Relaxed structures from a DFT study of W on Ga's site in Ga2O3 (C2/m)

They can include metastable forms and reference structures, such as a clean host or a free molecule. Learned potentials proposed many of the starting structures, and made any amorphous part.

A periodic cell (Ga67O102W, charge +1, net moment 2 μB), relaxed in DD-r2SCAN (26.5% exact exchange):
170
Lattice="-3.3153 -4.5262 -11.2031 -1.3831 -12.0698 5.6015 -10.7797 6.0349 -5.6015" pbc="T T T"
Ga -13.403 1.506 -15.152
O -12.944 -4.527 -13.395
O -12.956 -1.505 -13.393
O -12.938 1.516 -13.391
Ga -10.088 -3.022 -12.852
Ga -10.089 -0.009 -12.851
O -9.102 -4.53 -12.57
O -9.101 -1.514 -12.565
Ga -13.29 -6.035 -12.246
Ga -13.281 -3.019 -12.246
Ga -13.278 0.006 -12.242
O -11.415 -6.039 -11.563
O -5.336 -4.531 -11.56
O -11.418 -3.014 -11.564
O -11.415 0.003 -11.56
O -7.375 -6.036 -10.857
O -13.456 -4.525 -10.852
O -13.459 -7.547 -10.847
O -7.374 -3.024 -10.848
O -13.456 -1.505 -10.85
Ga -11.588 -10.566 -10.168
Ga -11.59 -7.538 -10.176
Ga -5.504 -6.036 -10.167
Ga -11.591 -4.511 -10.179
Ga -5.501 -3.027 -10.162
Ga -11.588 -1.502 -10.164
Ga -11.592 1.508 -10.156
O -9.701 -4.505 -9.855
O -9.689 -7.538 -9.81
O -3.611 -6.038 -9.834
O -9.695 -1.502 -9.841
O -9.694 1.503 -9.84
Ga -8.715 -9.06 -9.61
Ga -8.716 -6.008 -9.598
Ga -8.705 -3.004 -9.564
Ga -8.709 -0.002 -9.545
O -11.924 -12.069 -9.011
O -11.925 -9.049 -9.02
O -5.864 -7.546 -9.008
O -11.943 -6.023 -9.035
O -5.851 -4.533 -9.011
O -11.938 -3.009 -9.016
O -5.846 -1.519 -9.011
O -11.935 0.004 -9.009
O -11.917 3.022 -9.009
O -8.254 -12.094 -7.791
O -8.289 -9.088 -7.801
O -8.272 -5.953 -7.826
O -8.248 -2.982 -7.801
O -8.245 0.015 -7.789
Ga -11.532 -9.079 -7.256
Ga -5.33 -7.54 -7.272
Ga -11.537 -5.984 -7.277
Ga -5.4 -4.525 -7.25
Ga -11.486 -2.995 -7.254
Ga -5.391 -13.581 -7.249
Ga -5.387 -10.568 -7.25
Ga -5.399 -1.511 -7.248
Ga -11.476 0.011 -7.248
Ga -11.472 3.023 -7.244
O -4.405 -12.073 -6.965
O -10.493 -10.555 -6.966
O -4.399 -9.061 -6.96
O -10.551 -7.523 -6.992
O -4.397 -6.021 -6.959
O -10.503 -4.512 -6.973
O -4.415 -3.019 -6.96
O -10.49 -1.497 -6.965
O -10.486 1.515 -6.963
O -10.482 4.529 -6.97
Ga -8.605 -4.455 -6.652
Ga -8.589 -13.61 -6.64
Ga -8.605 -10.649 -6.605
W -8.61 -7.568 -6.625
Ga -2.525 -3.016 -6.635
Ga -8.596 -1.482 -6.639
Ga -8.592 1.516 -6.63
O -6.718 -13.583 -5.957
O -6.722 -10.563 -5.961
O -6.694 -7.561 -5.978
O -12.809 -6.033 -5.954
O -6.73 -4.54 -5.954
O -6.725 -1.509 -5.956
O -6.721 1.51 -5.951
O -12.812 -9.051 -5.948
O -8.773 -6.022 -5.255
O -8.76 -12.089 -5.234
O -8.755 -9.126 -5.219
O -2.677 -4.522 -5.243
O -8.765 -3.012 -5.247
O -2.681 -1.509 -5.241
O -8.762 0.005 -5.242
O -8.757 3.022 -5.242
Ga -6.875 -12.092 -4.554
Ga -12.972 -7.543 -4.558
Ga -6.889 -3.003 -4.563
Ga -6.89 0.005 -4.557
Ga -6.885 3.016 -4.558
Ga -6.853 -9.095 -4.523
Ga -6.854 -6 -4.527
O -11.053 -7.548 -4.267
O -4.991 -15.091 -4.235
O -4.984 -12.074 -4.236
O -4.975 -9.06 -4.234
O -4.98 -6.038 -4.238
O -11.071 -4.522 -4.245
O -4.997 -3.022 -4.235
O -11.077 -1.504 -4.236
O -4.996 -0.003 -4.237
O -11.075 1.512 -4.231
Ga -3.99 -7.548 -3.951
Ga -3.998 -4.523 -3.953
Ga -4.013 -1.511 -3.956
Ga -10.089 0.003 -3.951
Ga -10.083 3.018 -3.954
Ga -4.003 -13.585 -3.949
Ga -3.989 -10.572 -3.948
Ga -10.104 -9.067 -3.925
Ga -10.108 -6.028 -3.928
Ga -10.092 -3.01 -3.95
O -7.22 -10.583 -3.399
O -7.222 -7.541 -3.436
O -7.239 -4.515 -3.407
O -7.235 -1.507 -3.412
O -7.233 1.511 -3.408
O -3.546 -13.581 -2.186
O -3.544 -10.568 -2.185
O -9.622 -9.047 -2.181
O -3.549 -7.547 -2.189
O -9.623 -6.033 -2.185
O -3.549 -4.529 -2.192
O -9.631 -3.019 -2.191
O -3.546 -1.514 -2.198
O -3.544 1.495 -2.195
Ga -6.78 -7.543 -1.655
Ga -6.776 -1.509 -1.653
Ga -6.775 -10.567 -1.632
Ga -6.777 -4.521 -1.644
O -5.792 -12.076 -1.359
O -5.793 -9.051 -1.377
O -5.793 -6.034 -1.375
O -11.869 -4.527 -1.366
O -5.79 -3.017 -1.353
Ga -3.888 -3.018 -1.052
Ga -3.905 -12.074 -1.032
Ga -3.897 -9.055 -1.037
Ga -9.975 -7.54 -1.026
Ga -3.892 -6.04 -1.046
Ga -9.978 -4.522 -1.033
Ga -3.89 -0.009 -1.047
O -2.026 -9.049 -0.355
O -8.1 -7.541 -0.359
O -2.023 -6.031 -0.355
O -8.099 -4.524 -0.351
O -2.021 -3.017 -0.354
O -4.059 -4.525 0.347
O -4.065 -10.561 0.358
O -4.065 -7.541 0.356
O -10.143 -6.035 0.36
Ga -2.194 -10.554 1.041
Ga -2.193 -7.54 1.041
Ga -2.184 -4.528 1.034
O -6.374 -9.058 1.361
O -6.375 -6.042 1.368
Ga -5.392 -10.567 1.647
Ga -5.388 -7.554 1.647
O -2.515 -12.07 2.189
O -2.533 -9.05 2.192
O -2.544 -6.028 2.195
Ga -2.077 -12.069 3.956

A periodic cell (Ga67O102W, charge +3), relaxed in r2SCAN:
170
Lattice="-3.3555 -4.5596 -11.2827 -1.3864 -12.1589 5.6413 -10.8701 6.0794 -5.6413" pbc="T T T"
Ga -13.53 1.517 -15.258
O -13.051 -4.559 -13.478
O -13.067 -1.516 -13.486
O -13.038 1.53 -13.492
Ga -10.17 -3.042 -12.936
Ga -10.162 -0.011 -12.945
O -9.168 -1.523 -12.652
O -9.186 -4.567 -12.633
Ga -13.424 -6.067 -12.321
Ga -13.382 -3.04 -12.328
Ga -13.375 0.01 -12.334
O -11.516 -6.079 -11.618
O -5.394 -4.573 -11.641
O -11.505 -3.04 -11.629
O -11.493 0.012 -11.644
O -7.436 -6.097 -10.963
O -13.594 -7.596 -10.912
O -13.569 -4.565 -10.917
O -7.443 -3.055 -10.931
O -13.555 -1.516 -10.93
Ga -11.723 -7.594 -10.252
Ga -5.546 -6.089 -10.262
Ga -11.692 -10.646 -10.243
Ga -11.692 -4.548 -10.236
Ga -5.571 -3.071 -10.227
Ga -11.674 -1.52 -10.228
Ga -11.685 1.517 -10.228
O -9.797 -7.599 -9.887
O -3.652 -6.085 -9.899
O -9.774 -4.544 -9.864
O -9.766 -1.516 -9.899
O -9.756 1.53 -9.939
Ga -8.819 -9.129 -9.786
Ga -8.819 -6.069 -9.782
Ga -8.763 -3.023 -9.619
Ga -8.794 0.005 -9.593
O -12.022 -12.149 -9.071
O -12.012 -9.111 -9.074
O -5.942 -7.606 -9.094
O -12.019 -6.085 -9.069
O -5.96 -4.597 -9.074
O -12.028 -3.043 -9.067
O -5.938 -1.556 -9.06
O -12.018 0.001 -9.076
O -12.022 3.037 -9.078
O -8.298 -12.187 -7.853
O -8.385 -9.011 -7.893
O -8.387 -6.184 -7.888
O -8.304 -3.014 -7.837
O -8.295 0.026 -7.837
Ga -5.313 -7.599 -7.387
Ga -5.451 -13.674 -7.302
Ga -5.452 -10.634 -7.317
Ga -11.635 -9.167 -7.308
Ga -11.64 -6.03 -7.303
Ga -5.458 -4.57 -7.312
Ga -11.564 -3.025 -7.297
Ga -5.461 -1.535 -7.287
Ga -11.558 0.008 -7.3
Ga -11.558 3.045 -7.303
O -4.472 -12.146 -7.003
O -10.534 -10.621 -7.027
O -4.438 -9.134 -6.999
O -10.553 -7.598 -7.001
O -4.434 -6.064 -7.002
O -10.548 -4.573 -7.019
O -4.475 -3.059 -7.003
O -10.564 -1.514 -7.006
O -10.561 1.528 -7.022
O -10.564 4.568 -7.03
Ga -8.653 -13.736 -6.699
W -8.649 -7.6 -6.73
Ga -2.557 -3.042 -6.693
Ga -8.665 -1.464 -6.678
Ga -8.661 1.54 -6.671
Ga -8.683 -10.794 -6.639
Ga -8.697 -4.409 -6.624
O -6.807 -7.593 -6.139
O -6.788 -13.674 -5.99
O -6.845 -10.549 -6.032
O -12.905 -9.109 -5.996
O -12.914 -6.089 -5.994
O -6.846 -4.642 -6.025
O -6.794 -1.533 -5.98
O -6.781 1.527 -5.985
O -8.831 -12.164 -5.257
O -8.867 -9 -5.304
O -8.872 -6.18 -5.307
O -2.691 -4.556 -5.293
O -2.717 -1.528 -5.29
O -8.835 0.012 -5.273
O -8.823 3.054 -5.283
O -8.844 -3.03 -5.246
Ga -6.955 -12.216 -4.55
Ga -13.107 -7.596 -4.579
Ga -6.956 -2.992 -4.557
Ga -6.954 0.022 -4.574
Ga -6.935 3.044 -4.584
Ga -6.893 -9.183 -4.523
Ga -6.896 -6.023 -4.53
O -5.057 -15.212 -4.259
O -5.058 -12.157 -4.271
O -5.018 -9.127 -4.292
O -11.176 -7.59 -4.304
O -5.02 -6.087 -4.294
O -11.157 -4.55 -4.291
O -5.056 -3.057 -4.273
O -11.177 -1.502 -4.253
O -5.048 -0.004 -4.269
O -11.165 1.528 -4.255
Ga -4.072 -13.687 -3.976
Ga -4.031 -10.656 -3.978
Ga -4.015 -7.607 -3.992
Ga -4.026 -4.559 -4.002
Ga -4.064 -1.527 -3.999
Ga -10.17 0.009 -3.966
Ga -10.155 3.041 -3.983
Ga -10.222 -9.102 -3.931
Ga -10.227 -6.073 -3.932
Ga -10.2 -3.019 -3.943
O -7.259 -7.6 -3.494
O -7.324 -10.662 -3.432
O -7.327 -4.543 -3.435
O -7.314 -1.5 -3.417
O -7.298 1.535 -3.42
O -3.584 -13.684 -2.208
O -3.566 -10.655 -2.21
O -9.671 -9.099 -2.202
O -3.57 -7.613 -2.22
O -9.679 -6.071 -2.2
O -3.565 -4.575 -2.233
O -9.706 -3.031 -2.184
O -3.566 -1.532 -2.236
O -3.556 1.498 -2.223
Ga -6.83 -7.601 -1.672
Ga -6.842 -4.551 -1.657
Ga -6.837 -1.516 -1.654
Ga -6.84 -10.649 -1.643
O -5.853 -12.172 -1.384
O -5.841 -9.124 -1.417
O -5.843 -6.074 -1.399
O -11.968 -4.553 -1.38
O -5.839 -3.04 -1.365
Ga -3.924 -9.131 -1.059
Ga -3.915 -6.096 -1.083
Ga -3.906 -3.051 -1.104
Ga -3.913 -0.016 -1.082
Ga -3.948 -12.166 -1.05
Ga -10.05 -7.588 -1.027
Ga -10.068 -4.552 -1.032
O -2.031 -9.129 -0.361
O -8.155 -7.588 -0.361
O -2.034 -6.078 -0.364
O -2.033 -3.045 -0.371
O -8.164 -4.555 -0.343
O -4.096 -10.645 0.344
O -4.09 -7.6 0.337
O -4.082 -4.559 0.313
O -10.221 -6.071 0.363
Ga -2.211 -7.591 1.044
Ga -2.189 -4.566 1.017
Ga -2.219 -10.626 1.054
O -6.412 -9.125 1.367
O -6.415 -6.096 1.398
Ga -5.43 -10.651 1.648
Ga -5.408 -7.621 1.648
O -2.547 -12.15 2.204
O -2.561 -9.109 2.205
O -2.6 -6.057 2.203
Ga -2.087 -12.155 3.981

A periodic cell (Ga67O102W, charge +2, net moment 1 μB), relaxed in r2SCAN:
170
Lattice="-3.3555 -4.5596 -11.2827 -1.3864 -12.1589 5.6413 -10.8701 6.0794 -5.6413" pbc="T T T"
Ga -13.525 1.518 -15.257
O -13.054 -4.559 -13.481
O -13.066 -1.516 -13.486
O -13.04 1.529 -13.487
Ga -10.178 -3.046 -12.942
Ga -10.181 -0.019 -12.949
O -9.18 -1.527 -12.657
O -9.187 -4.565 -12.647
Ga -13.415 -6.074 -12.324
Ga -13.389 -3.04 -12.328
Ga -13.386 0.007 -12.33
O -11.514 -6.081 -11.626
O -5.391 -4.567 -11.639
O -11.512 -3.04 -11.636
O -11.509 0.004 -11.64
O -13.581 -7.598 -10.916
O -7.438 -6.087 -10.949
O -13.57 -4.564 -10.919
O -7.444 -3.05 -10.928
O -13.568 -1.518 -10.928
Ga -11.697 -7.595 -10.251
Ga -5.55 -6.082 -10.255
Ga -11.687 -10.646 -10.243
Ga -11.687 -4.549 -10.239
Ga -5.564 -3.058 -10.229
Ga -11.682 -1.518 -10.231
Ga -11.688 1.516 -10.225
O -9.777 -7.599 -9.867
O -3.65 -6.083 -9.898
O -9.776 -4.547 -9.889
O -9.774 -1.516 -9.904
O -9.768 1.522 -9.923
Ga -8.793 -9.133 -9.71
Ga -8.793 -6.065 -9.71
Ga -8.773 -3.026 -9.622
Ga -8.787 0 -9.607
O -12.033 -12.156 -9.08
O -12.018 -9.109 -9.077
O -5.943 -7.602 -9.089
O -12.022 -6.087 -9.074
O -5.939 -4.583 -9.072
O -12.039 -3.039 -9.075
O -5.925 -1.541 -9.07
O -12.034 0.002 -9.075
O -12.022 3.042 -9.076
O -8.309 -12.182 -7.851
O -8.383 -9.122 -7.864
O -8.384 -6.074 -7.863
O -8.31 -3.015 -7.843
O -8.305 0.017 -7.842
Ga -5.343 -7.599 -7.37
Ga -5.446 -13.677 -7.302
Ga -5.444 -10.642 -7.308
Ga -11.636 -9.172 -7.31
Ga -11.638 -6.026 -7.308
Ga -5.45 -4.559 -7.305
Ga -11.579 -3.019 -7.302
Ga -5.456 -1.526 -7.298
Ga -11.566 0.009 -7.301
Ga -11.561 3.046 -7.301
O -4.458 -12.155 -7.008
O -10.574 -10.64 -7.026
O -4.442 -9.129 -7.001
O -10.565 -7.598 -6.99
O -4.44 -6.067 -7.005
O -10.581 -4.555 -7.02
O -4.462 -3.045 -7.009
O -10.574 -1.512 -7.011
O -10.569 1.528 -7.018
O -10.566 4.567 -7.026
Ga -8.66 -13.715 -6.693
Ga -8.683 -10.74 -6.66
W -8.67 -7.598 -6.705
Ga -8.691 -4.457 -6.656
Ga -2.554 -3.037 -6.687
Ga -8.67 -1.483 -6.683
Ga -8.664 1.531 -6.679
O -6.815 -7.596 -6.119
O -6.781 -13.68 -5.994
O -6.798 -10.605 -6.003
O -12.907 -9.108 -5.991
O -12.911 -6.088 -5.991
O -6.803 -4.593 -6.001
O -6.787 -1.523 -5.989
O -6.782 1.523 -5.989
O -8.833 -12.17 -5.274
O -8.854 -9.125 -5.309
O -8.858 -6.07 -5.308
O -2.698 -4.555 -5.287
O -8.842 -3.027 -5.268
O -2.711 -1.523 -5.283
O -8.837 0.009 -5.278
O -8.828 3.049 -5.287
Ga -6.945 -12.198 -4.578
Ga -13.088 -7.595 -4.58
Ga -6.949 -3.006 -4.581
Ga -6.952 0.013 -4.582
Ga -6.939 3.039 -4.591
Ga -6.914 -9.19 -4.537
Ga -6.916 -6.015 -4.541
O -5.045 -15.207 -4.259
O -5.044 -12.16 -4.264
O -5.028 -9.125 -4.282
O -11.151 -7.593 -4.301
O -5.03 -6.085 -4.286
O -11.163 -4.547 -4.277
O -5.046 -3.048 -4.266
O -11.173 -1.507 -4.257
O -5.044 -0.003 -4.267
O -11.167 1.528 -4.254
Ga -4.054 -13.685 -3.974
Ga -4.032 -10.651 -3.976
Ga -4.027 -7.605 -3.986
Ga -4.034 -4.559 -3.992
Ga -10.185 -3.022 -3.959
Ga -4.054 -1.523 -3.988
Ga -10.171 0.007 -3.97
Ga -10.157 3.041 -3.983
Ga -10.197 -9.118 -3.948
Ga -10.202 -6.064 -3.946
O -7.282 -7.601 -3.498
O -7.319 -10.667 -3.424
O -7.319 -4.536 -3.426
O -7.308 -1.508 -3.426
O -7.303 1.528 -3.428
O -3.572 -13.681 -2.203
O -3.565 -10.649 -2.205
O -9.678 -9.107 -2.204
O -3.572 -7.608 -2.215
O -9.681 -6.072 -2.201
O -3.57 -4.569 -2.222
O -9.701 -3.035 -2.193
O -3.565 -1.527 -2.222
O -3.56 1.505 -2.215
Ga -6.838 -7.601 -1.684
Ga -6.832 -4.551 -1.652
Ga -6.832 -1.518 -1.66
Ga -6.836 -10.648 -1.644
O -5.845 -12.167 -1.377
O -5.842 -9.12 -1.412
O -5.843 -6.08 -1.406
O -11.963 -4.556 -1.377
O -5.836 -3.037 -1.359
Ga -3.928 -9.125 -1.052
Ga -3.922 -6.09 -1.069
Ga -3.913 -3.045 -1.081
Ga -3.918 -0.009 -1.067
Ga -3.943 -12.164 -1.044
Ga -10.05 -7.592 -1.035
Ga -10.06 -4.552 -1.036
O -2.04 -9.12 -0.356
O -8.159 -7.593 -0.368
O -2.037 -6.077 -0.36
O -2.033 -3.042 -0.364
O -8.16 -4.554 -0.344
O -4.095 -7.598 0.345
O -4.087 -4.561 0.328
O -4.096 -10.643 0.351
O -10.217 -6.073 0.362
Ga -2.211 -7.592 1.048
Ga -2.195 -4.565 1.025
Ga -2.215 -10.625 1.056
O -6.417 -9.126 1.365
O -6.418 -6.092 1.378
Ga -5.43 -10.648 1.657
Ga -5.42 -7.615 1.654
O -2.542 -12.153 2.206
O -2.562 -9.11 2.208
O -2.583 -6.063 2.208
Ga -2.085 -12.155 3.983

A periodic cell (Ga67O102W, charge +1, net moment 2 μB), relaxed in r2SCAN:
170
Lattice="-3.3555 -4.5596 -11.2827 -1.3864 -12.1589 5.6413 -10.8701 6.0794 -5.6413" pbc="T T T"
Ga -13.527 1.517 -15.257
O -13.053 -4.56 -13.489
O -13.064 -1.516 -13.488
O -13.047 1.526 -13.486
Ga -10.182 -3.044 -12.946
Ga -10.184 -0.009 -12.944
O -9.189 -4.564 -12.661
O -9.188 -1.525 -12.657
Ga -13.408 -6.079 -12.334
Ga -13.401 -3.04 -12.334
Ga -13.398 0.006 -12.33
O -11.517 -6.083 -11.643
O -5.391 -4.565 -11.639
O -11.521 -3.036 -11.644
O -11.518 0.003 -11.639
O -13.577 -7.603 -10.926
O -7.447 -6.081 -10.937
O -13.575 -4.559 -10.932
O -7.446 -3.047 -10.927
O -13.574 -1.515 -10.929
Ga -11.693 -4.543 -10.251
Ga -11.691 -10.643 -10.238
Ga -11.693 -7.593 -10.248
Ga -5.559 -6.081 -10.238
Ga -5.556 -3.049 -10.233
Ga -11.69 -1.513 -10.235
Ga -11.694 1.519 -10.226
O -9.778 -7.593 -9.878
O -3.651 -6.082 -9.902
O -9.789 -4.538 -9.922
O -9.783 -1.513 -9.908
O -9.781 1.514 -9.909
Ga -8.794 -9.125 -9.68
Ga -8.795 -6.052 -9.664
Ga -8.785 -3.027 -9.628
Ga -8.789 -0.002 -9.61
O -12.037 -12.158 -9.076
O -12.035 -9.114 -9.082
O -5.931 -7.602 -9.072
O -12.056 -6.068 -9.1
O -5.917 -4.566 -9.076
O -12.052 -3.031 -9.081
O -5.911 -1.53 -9.075
O -12.048 0.004 -9.074
O -12.03 3.044 -9.072
O -8.359 -9.151 -7.856
O -8.339 -6.002 -7.88
O -8.311 -3.005 -7.855
O -8.318 -12.184 -7.846
O -8.309 0.015 -7.844
Ga -5.442 -13.681 -7.303
Ga -5.438 -10.647 -7.304
Ga -11.628 -9.146 -7.307
Ga -5.385 -7.596 -7.326
Ga -11.635 -6.026 -7.331
Ga -5.451 -4.558 -7.304
Ga -11.584 -3.017 -7.308
Ga -5.45 -1.522 -7.302
Ga -11.574 0.011 -7.302
Ga -11.569 3.045 -7.297
O -4.447 -12.163 -7.017
O -10.583 -10.634 -7.019
O -4.444 -9.127 -7.01
O -10.637 -7.577 -7.039
O -4.442 -6.067 -7.01
O -10.594 -4.544 -7.025
O -4.459 -3.042 -7.011
O -10.58 -1.508 -7.017
O -10.575 1.527 -7.015
O -10.571 4.563 -7.022
Ga -8.664 -13.711 -6.688
Ga -8.68 -10.728 -6.651
W -8.687 -7.625 -6.677
Ga -8.681 -4.49 -6.699
Ga -2.553 -3.038 -6.683
Ga -8.671 -1.494 -6.687
Ga -8.667 1.527 -6.679
O -6.777 -13.684 -5.997
O -6.78 -10.643 -6.002
O -12.917 -9.118 -5.987
O -6.76 -7.62 -6.018
O -12.914 -6.078 -5.994
O -6.788 -4.574 -5.993
O -6.783 -1.519 -5.996
O -6.779 1.521 -5.992
O -8.834 -12.181 -5.272
O -8.829 -9.191 -5.262
O -8.849 -6.067 -5.298
O -2.705 -4.556 -5.283
O -8.839 -3.033 -5.286
O -2.709 -1.521 -5.28
O -8.837 0.006 -5.282
O -8.832 3.044 -5.282
Ga -6.933 -12.181 -4.586
Ga -6.912 -9.16 -4.556
Ga -13.078 -7.598 -4.587
Ga -6.915 -6.046 -4.559
Ga -6.948 -3.025 -4.594
Ga -6.948 0.005 -4.589
Ga -6.943 3.039 -4.59
O -5.035 -15.203 -4.263
O -5.027 -12.163 -4.264
O -5.018 -9.126 -4.262
O -11.145 -7.604 -4.296
O -5.024 -6.083 -4.267
O -11.161 -4.556 -4.274
O -5.041 -3.044 -4.262
O -11.168 -1.515 -4.264
O -5.04 -0.002 -4.265
O -11.166 1.523 -4.259
Ga -4.039 -13.686 -3.974
Ga -4.025 -10.65 -3.974
Ga -10.186 -9.133 -3.952
Ga -4.026 -7.604 -3.977
Ga -10.189 -6.073 -3.955
Ga -4.035 -4.557 -3.98
Ga -10.176 -3.033 -3.975
Ga -4.049 -1.522 -3.982
Ga -10.172 0.002 -3.977
Ga -10.166 3.04 -3.98
O -7.292 -7.596 -3.459
O -7.29 -10.661 -3.425
O -7.309 -4.549 -3.431
O -7.304 -1.518 -3.436
O -7.302 1.522 -3.433
O -3.567 -13.682 -2.201
O -3.564 -10.646 -2.2
O -9.689 -9.114 -2.197
O -3.57 -7.603 -2.204
O -9.69 -6.078 -2.2
O -3.57 -4.562 -2.208
O -9.699 -3.041 -2.206
O -3.567 -1.525 -2.213
O -3.565 1.506 -2.21
Ga -6.834 -7.598 -1.669
Ga -6.832 -4.555 -1.658
Ga -6.83 -1.52 -1.667
Ga -6.829 -10.645 -1.647
O -5.838 -12.165 -1.371
O -5.839 -9.118 -1.389
O -5.839 -6.078 -1.385
O -11.962 -4.561 -1.378
O -5.837 -3.04 -1.365
Ga -3.923 -6.085 -1.055
Ga -3.92 -3.04 -1.061
Ga -3.922 -0.009 -1.056
Ga -3.936 -12.163 -1.04
Ga -3.928 -9.122 -1.046
Ga -10.053 -7.596 -1.035
Ga -10.056 -4.555 -1.041
O -2.041 -9.115 -0.355
O -8.162 -7.596 -0.358
O -2.039 -6.075 -0.355
O -8.161 -4.558 -0.351
O -2.036 -3.039 -0.354
O -4.089 -4.558 0.346
O -4.096 -10.639 0.358
O -4.096 -7.596 0.356
O -10.22 -6.079 0.361
Ga -2.208 -7.596 1.05
Ga -2.199 -4.561 1.043
Ga -2.209 -10.632 1.05
O -6.421 -9.124 1.373
O -6.422 -6.086 1.381
Ga -5.431 -10.644 1.662
Ga -5.426 -7.609 1.661
O -2.541 -12.158 2.205
O -2.558 -9.117 2.207
O -2.57 -6.072 2.21
Ga -2.087 -12.158 3.983
